Relaxed structures: Na(110) on TiAl-ended Ti3AlN(001) (antiperovskite structure)

The metal film is strained to fit the substrate, and the learned potential PET-MAD placed it. DFT then relaxed the substrate's upper half and the film's two nearest planes, with the rest of the film rigid.

The interface (10 Al, 10 N, 28 Na and 30 Ti atoms), relaxed in r2SCAN+rVV10:
78
Lattice="4.1047 4.1047 0 -8.2094 12.3141 0 0 0 29.2033" pbc="T T F"
N 2.053 2.053 5.5
N -2.052 6.157 5.5
N 2.053 6.158 5.5
N -6.156 10.262 5.5
N -2.052 10.262 5.5
Ti 0.001 2.052 5.82
Ti -2.052 4.105 5.819
Ti 2.052 4.105 5.819
Ti -4.104 6.157 5.82
Ti 0 6.157 5.82
Ti -2.052 8.21 5.819
Ti -4.104 10.262 5.82
Ti -6.157 12.314 5.819
Ti -2.052 12.314 5.819
Ti -4.104 14.366 5.82
Al 0 0 7.698
Ti 2.052 2.052 7.698
Al 0 4.105 7.698
Ti -2.052 6.157 7.698
Ti 2.052 6.157 7.698
Al -4.105 8.209 7.698
Al 0 8.209 7.698
Ti -6.157 10.262 7.698
Ti -2.052 10.262 7.698
Al -4.105 12.314 7.698
Ti 0.001 2.055 9.735
N 2.053 2.054 9.744
Ti -2.05 4.106 9.734
Ti 2.054 4.107 9.734
Ti -4.105 6.158 9.733
N -2.051 6.158 9.744
Ti 0.002 6.16 9.735
N 2.055 6.16 9.748
Ti -2.052 8.21 9.733
N -6.158 10.261 9.746
Ti -4.105 10.261 9.734
N -2.054 10.261 9.746
Ti -6.157 12.314 9.733
Ti -2.053 12.314 9.732
Ti -4.104 14.367 9.733
Ti 2.049 2.057 11.759
Al 0.012 4.117 11.756
Ti -2.047 6.155 11.759
Ti 2.052 6.155 11.768
Al -4.109 8.199 11.756
Al 0.002 8.217 11.752
Ti -6.147 10.26 11.764
Ti -2.053 10.271 11.764
Al -8.2 12.316 11.751
Al -4.115 12.31 11.756
Na 0.078 10.102 14.542
Na -6.284 12.38 14.541
Na 2.597 3.882 14.586
Na -0.204 6.668 14.581
Na -2.871 12.795 14.65
Na -0.788 3.282 14.684
Na -3.596 9.409 14.65
Na -1.841 8.1 17.64
Na -4.183 14.551 17.639
Na 0.561 1.68 17.674
Na -2.398 4.636 17.669
Na 1.152 5.229 17.713
Na -4.81 11.006 17.711
Na -1.28 11.579 17.713
Na -0.933 3.145 20.721
Na 2.585 3.731 20.721
Na -3.865 6.077 20.721
Na -0.347 6.663 20.721
Na -3.279 9.595 20.721
Na -6.211 12.527 20.721
Na -2.692 13.113 20.721
Na 0.533 1.679 23.697
Na -2.399 4.61 23.697
Na 1.119 5.197 23.697
Na -1.813 8.129 23.697
Na -4.745 11.061 23.697
Na -1.226 11.647 23.697
Na -4.158 14.579 23.697

The strained film alone (28 Na atoms), relaxed in r2SCAN+rVV10:
28
Lattice="4.1047 4.1047 0 -8.2094 12.3141 0 0 0 29.2033" pbc="T T F"
Na -0.981 3.095 14.707
Na 2.531 3.668 14.709
Na -3.914 6.024 14.707
Na -0.41 6.607 14.708
Na -3.332 9.537 14.706
Na -6.262 12.476 14.707
Na -2.748 13.06 14.707
Na 0.518 1.659 17.685
Na -2.418 4.594 17.686
Na 1.103 5.18 17.684
Na -1.834 8.106 17.688
Na -4.77 11.037 17.684
Na -1.249 11.621 17.685
Na -4.18 14.557 17.689
Na -0.933 3.145 20.721
Na 2.585 3.731 20.721
Na -3.865 6.077 20.721
Na -0.347 6.663 20.721
Na -3.279 9.595 20.721
Na -6.211 12.527 20.721
Na -2.692 13.113 20.721
Na 0.533 1.679 23.697
Na -2.399 4.61 23.697
Na 1.119 5.197 23.697
Na -1.813 8.129 23.697
Na -4.745 11.061 23.697
Na -1.226 11.647 23.697
Na -4.158 14.579 23.697

The substrate's slab alone (10 Al, 10 N and 30 Ti atoms), relaxed in r2SCAN+rVV10:
50
Lattice="4.1047 4.1047 0 -8.2094 12.3141 0 0 0 29.2033" pbc="T T F"
N 2.053 2.053 5.5
N -2.052 6.157 5.5
N 2.053 6.158 5.5
N -6.156 10.262 5.5
N -2.052 10.262 5.5
Ti 0.001 2.052 5.82
Ti -2.052 4.105 5.819
Ti 2.052 4.105 5.819
Ti -4.104 6.157 5.82
Ti 0 6.157 5.82
Ti -2.052 8.21 5.819
Ti -4.104 10.262 5.82
Ti -6.157 12.314 5.819
Ti -2.052 12.314 5.819
Ti -4.104 14.366 5.82
Al 0 0 7.698
Ti 2.052 2.052 7.698
Al 0 4.105 7.698
Ti -2.052 6.157 7.698
Ti 2.052 6.157 7.698
Al -4.105 8.209 7.698
Al 0 8.209 7.698
Ti -6.157 10.262 7.698
Ti -2.052 10.262 7.698
Al -4.105 12.314 7.698
Ti 0 2.052 9.75
N 2.052 2.052 9.75
Ti -2.052 4.105 9.75
Ti 2.052 4.105 9.75
Ti -4.105 6.157 9.75
N -2.052 6.157 9.75
Ti 0 6.157 9.75
N 2.052 6.157 9.75
Ti -2.052 8.209 9.75
N -6.157 10.262 9.75
Ti -4.105 10.262 9.75
N -2.052 10.262 9.75
Ti -6.157 12.314 9.75
Ti -2.052 12.314 9.75
Ti -4.105 14.366 9.75
Al 0 -0.001 11.758
Ti 2.052 2.052 11.779
Al 0 4.104 11.758
Ti -2.053 6.157 11.779
Ti 2.052 6.157 11.779
Al -4.104 8.209 11.758
Al 0 8.209 11.758
Ti -6.157 10.261 11.779
Ti -2.053 10.261 11.779
Al -4.104 12.313 11.758

The strained film alone (28 Na atoms), relaxed in r2SCAN+rVV10:
28
Lattice="4.1047 4.1047 0 -8.2094 12.3141 0 0 0 29.2033" pbc="T T F"
Na -0.93 3.144 13.629
Na 2.589 3.73 13.629
Na -3.862 6.075 13.629
Na -0.343 6.662 13.629
Na -3.275 9.594 13.629
Na -6.207 12.526 13.629
Na -2.689 13.112 13.629
Na 0.536 1.678 16.605
Na -2.396 4.609 16.605
Na 1.122 5.196 16.605
Na -1.809 8.128 16.605
Na -4.741 11.06 16.605
Na -1.223 11.646 16.605
Na -4.155 14.578 16.605
Na -0.93 3.144 19.582
Na 2.589 3.73 19.582
Na -3.862 6.075 19.582
Na -0.343 6.662 19.582
Na -3.275 9.594 19.582
Na -6.207 12.526 19.582
Na -2.689 13.112 19.582
Na 0.536 1.678 22.558
Na -2.396 4.609 22.558
Na 1.122 5.196 22.558
Na -1.809 8.128 22.558
Na -4.741 11.06 22.558
Na -1.223 11.646 22.558
Na -4.155 14.578 22.558
